Relaxed structures from a DFT study of atomic Cl adsorbed on Si(100)-(2×1), with one NH2 and one H on each dimer, and every NH2 on the same side of the row

They can include metastable forms and reference structures, such as a clean host or a free molecule. Learned potentials proposed many of the starting structures, and made any amorphous part.

A slab (ClH28N4Si56, net moment 1 μB), relaxed in r2SCAN+rVV10 with the first 32 atoms held:
89
Lattice="10.8715 0 0 0 10.8715 0 0 0 28" pbc="T T F"
H 0.806 0.806 5.006
H 6.239 0.804 5
H 1.912 1.912 5.006
H 7.35 1.914 5
H 3.524 3.524 5.006
H 8.957 3.522 5
H 4.63 4.63 5.006
H 10.068 4.632 5
H 0.804 6.239 5
H 6.242 6.242 5.006
H 7.348 7.348 5.006
H 1.914 7.35 5
H 3.522 8.957 5
H 8.959 8.959 5.006
H 4.632 10.068 5
H 10.066 10.066 5.006
Si 0 0 5.928
Si 5.436 0 5.928
Si 2.718 2.718 5.928
Si 8.154 2.718 5.928
Si 0 5.436 5.928
Si 5.436 5.436 5.928
Si 2.718 8.154 5.928
Si 8.154 8.154 5.928
Si 4.077 1.359 7.287
Si 9.513 1.359 7.287
Si 1.359 4.077 7.287
Si 6.795 4.077 7.287
Si 4.077 6.795 7.287
Si 9.513 6.795 7.287
Si 1.359 9.513 7.287
Si 6.795 9.513 7.287
Si 8.129 0.024 8.642
Si 5.453 2.702 8.639
Si 10.859 2.735 8.647
Si 8.163 5.417 8.633
Si 2.697 5.457 8.64
Si 0.03 8.13 8.637
Si 5.409 8.176 8.642
Si 2.733 10.86 8.652
Si 4.097 4.103 9.924
Si 6.795 6.797 9.924
Si 9.527 9.518 9.903
Si 1.379 1.391 9.964
Si 6.776 1.352 10.072
Si 9.489 4.063 10.051
Si 1.362 6.79 10.076
Si 4.066 9.507 10.073
Si 8.172 8.157 11.209
Si 0.01 10.863 11.233
Si 2.779 2.768 11.286
Si 5.45 5.439 11.261
Si 10.824 5.443 11.424
Si 8.145 2.705 11.461
Si 2.721 8.139 11.486
Si 5.424 10.857 11.462
Si 1.264 3.914 12.64
Si 9.528 1.228 12.706
Si 6.745 4.144 12.73
Si 9.429 6.864 12.712
Si 6.896 9.455 12.671
Si 1.282 9.565 12.723
Si 4.011 1.415 12.751
Si 4.214 6.768 12.75
Si 2.195 0.484 13.932
Si 0.437 2.114 13.908
Si 7.644 5.946 13.942
Si 10.352 8.652 13.93
Si 5.022 3.152 13.979
Si 6.011 7.718 13.954
Si 8.635 10.349 13.965
N 1.889 4.835 14.174
H 1.45 5.761 14.21
Si 3.718 5.091 14.288
H 1.508 4.298 14.981
H 5.479 2.726 15.341
H 8.049 5.57 15.335
H 10.734 8.261 15.326
H 2.542 0.146 15.351
N 0.239 2.794 15.526
N 5.762 8.309 15.575
H 5.277 9.196 15.64
N 8.281 10.831 15.598
H 7.852 0.866 15.726
H 10.231 3.267 15.701
H 5.352 7.662 16.236
H 7.79 10.143 16.157
H 0.412 2.158 16.294
Cl 3.736 5.638 16.341

A slab (ClH28N4Si56, net moment 1 μB), relaxed in r2SCAN+rVV10 with the first 32 atoms held:
89
Lattice="10.8715 0 0 0 10.8715 0 0 0 28" pbc="T T F"
H 0.806 0.806 5.006
H 6.239 0.804 5
H 1.912 1.912 5.006
H 7.35 1.914 5
H 3.524 3.524 5.006
H 8.957 3.522 5
H 4.63 4.63 5.006
H 10.068 4.632 5
H 0.804 6.239 5
H 6.242 6.242 5.006
H 7.348 7.348 5.006
H 1.914 7.35 5
H 3.522 8.957 5
H 8.959 8.959 5.006
H 4.632 10.068 5
H 10.066 10.066 5.006
Si 0 0 5.928
Si 5.436 0 5.928
Si 2.718 2.718 5.928
Si 8.154 2.718 5.928
Si 0 5.436 5.928
Si 5.436 5.436 5.928
Si 2.718 8.154 5.928
Si 8.154 8.154 5.928
Si 4.077 1.359 7.287
Si 9.513 1.359 7.287
Si 1.359 4.077 7.287
Si 6.795 4.077 7.287
Si 4.077 6.795 7.287
Si 9.513 6.795 7.287
Si 1.359 9.513 7.287
Si 6.795 9.513 7.287
Si 8.129 0.021 8.638
Si 10.852 2.739 8.641
Si 2.705 5.453 8.642
Si 0.033 8.129 8.641
Si 5.418 8.17 8.645
Si 2.744 10.838 8.644
Si 5.457 2.709 8.655
Si 8.168 5.413 8.652
Si 1.362 1.354 9.911
Si 9.518 9.514 9.906
Si 4.089 4.113 9.958
Si 6.77 6.784 9.95
Si 6.784 1.347 10.076
Si 9.517 4.079 10.077
Si 1.387 6.799 10.073
Si 4.074 9.487 10.085
Si 2.739 2.698 11.223
Si 8.177 8.139 11.221
Si 0 10.869 11.227
Si 5.389 5.505 11.334
Si 8.147 2.709 11.457
Si 0.041 5.429 11.459
Si 2.735 8.134 11.516
Si 5.434 10.839 11.482
Si 9.586 1.295 12.707
Si 4.007 1.405 12.722
Si 1.47 3.999 12.692
Si 6.716 4.138 12.707
Si 9.497 6.864 12.696
Si 6.896 9.422 12.703
Si 1.284 9.592 12.73
Si 4.048 6.851 13.095
Si 2.187 0.522 13.942
Si 0.514 2.247 13.945
Si 4.954 3.175 13.941
Si 7.763 5.858 13.908
Si 10.368 8.664 13.946
Si 6.157 7.608 14.05
Si 8.676 10.376 13.961
Si 3.227 4.847 14.069
Cl 3.071 8.13 14.864
H 5.365 2.762 15.32
H 8.166 5.472 15.3
H 10.72 8.287 15.346
H 2.535 0.203 15.357
N 0.196 2.756 15.583
N 8.321 10.864 15.59
H 7.794 0.849 15.702
H 10.489 3.58 15.692
N 2.769 5.052 15.718
N 6.152 8.065 15.726
H 2.499 5.984 16.004
H 5.368 8.639 16.017
H 2.169 4.343 16.122
H 10.739 2.037 16.216
H 7.909 10.142 16.171
H 6.261 7.307 16.388

A slab (H28N4Si56), relaxed in r2SCAN+rVV10 with the first 32 atoms held:
88
Lattice="10.8715 0 0 0 10.8715 0 0 0 28" pbc="T T F"
H 0.806 0.806 5.006
H 6.239 0.804 5
H 1.912 1.912 5.006
H 7.35 1.914 5
H 3.524 3.524 5.006
H 8.957 3.522 5
H 4.63 4.63 5.006
H 10.068 4.632 5
H 0.804 6.239 5
H 6.242 6.242 5.006
H 7.348 7.348 5.006
H 1.914 7.35 5
H 3.522 8.957 5
H 8.959 8.959 5.006
H 4.632 10.068 5
H 10.066 10.066 5.006
Si 0 0 5.928
Si 5.436 0 5.928
Si 2.718 2.718 5.928
Si 8.154 2.718 5.928
Si 0 5.436 5.928
Si 5.436 5.436 5.928
Si 2.718 8.154 5.928
Si 8.154 8.154 5.928
Si 4.077 1.359 7.287
Si 9.513 1.359 7.287
Si 1.359 4.077 7.287
Si 6.795 4.077 7.287
Si 4.077 6.795 7.287
Si 9.513 6.795 7.287
Si 1.359 9.513 7.287
Si 6.795 9.513 7.287
Si 8.127 0.026 8.642
Si 5.453 2.697 8.64
Si 10.857 2.736 8.644
Si 8.17 5.416 8.628
Si 2.697 5.457 8.643
Si 0.031 8.125 8.638
Si 5.41 8.18 8.647
Si 2.735 10.86 8.667
Si 4.099 4.101 9.921
Si 6.802 6.796 9.909
Si 9.527 9.516 9.899
Si 1.376 1.401 9.969
Si 9.485 4.056 10.048
Si 6.775 1.354 10.077
Si 1.365 6.79 10.084
Si 4.064 9.497 10.101
Si 5.459 5.444 11.24
Si 8.165 8.16 11.209
Si 0.015 10.855 11.233
Si 2.77 2.78 11.297
Si 10.82 5.435 11.427
Si 5.417 0.003 11.487
Si 8.139 2.707 11.469
Si 2.743 8.098 11.52
Si 9.516 1.208 12.695
Si 1.254 3.922 12.684
Si 6.727 4.141 12.721
Si 9.426 6.867 12.709
Si 6.874 9.436 12.687
Si 1.291 9.555 12.722
Si 4.02 1.461 12.774
Si 4.186 6.653 12.77
Si 2.201 0.486 13.928
Si 0.414 2.094 13.911
Si 7.643 5.947 13.928
Si 5.96 7.686 13.932
Si 10.353 8.65 13.933
Si 4.975 3.235 14.015
Si 8.623 10.334 13.968
N 1.85 4.833 14.196
H 1.41 5.754 14.208
Si 3.703 5.214 14.624
H 1.429 4.32 14.99
H 2.536 0.142 15.348
H 5.559 2.669 15.277
H 8.05 5.572 15.321
H 10.737 8.249 15.324
N 0.187 2.744 15.534
N 5.667 8.243 15.56
H 5.237 9.156 15.636
N 8.293 10.836 15.601
H 7.789 0.836 15.711
H 10.161 3.182 15.71
H 5.164 7.594 16.155
H 7.868 10.133 16.195
H 0.371 2.099 16.291
